Relaxed surfaces of SiNa2P3CsRb2 (Cmce)

Miller indices refer to the conventional cell with roughly a = 19.7 Å, b = 6.7 Å, c = 15.4 Å. A slab's termination, or an adsorbate's site, needn't be the most stable one. Unless it was free, the lattice is the bulk crystal's, which may come from another functional.

A (001) slab (4 Cs, 8 Na, 12 P, 8 Rb and 4 Si atoms), relaxed in r2SCAN:
36
Lattice="6.6898 0 0 3.3449 9.8802 0 0 0 29.8527" pbc="T T F"
Cs 1.685 0 7.978
Rb 5.136 3.29 8.537
Rb 8.481 6.59 8.537
P 1.994 2.988 9.739
P 5.339 6.892 9.739
P 4.544 0 9.893
Na 6.693 1.519 11.038
Na 3.348 8.361 11.038
Si 3.329 1.662 11.061
Na 6.672 4.816 11.105
Na 3.327 5.064 11.105
Si 6.674 8.218 11.061
P 2.139 0 12.22
P 4.675 2.987 12.404
P 8.02 6.893 12.404
Rb 1.508 3.237 13.695
Rb 4.853 6.643 13.695
Cs 5.205 0 13.932
Cs 1.86 0 15.921
Rb 4.853 3.237 16.157
Rb 8.198 6.643 16.157
P 1.33 2.987 17.449
P 4.675 6.893 17.449
P 5.484 0 17.633
Na 3.327 4.816 18.747
Na 6.672 5.064 18.747
Na 3.348 1.519 18.815
Si 6.674 1.662 18.792
Si 3.329 8.218 18.792
Na 6.693 8.361 18.815
P 1.199 0 19.96
P 5.339 2.988 20.113
P 8.684 6.892 20.113
Rb 1.792 3.29 21.315
Rb 5.136 6.59 21.315
Cs 5.03 0 21.874
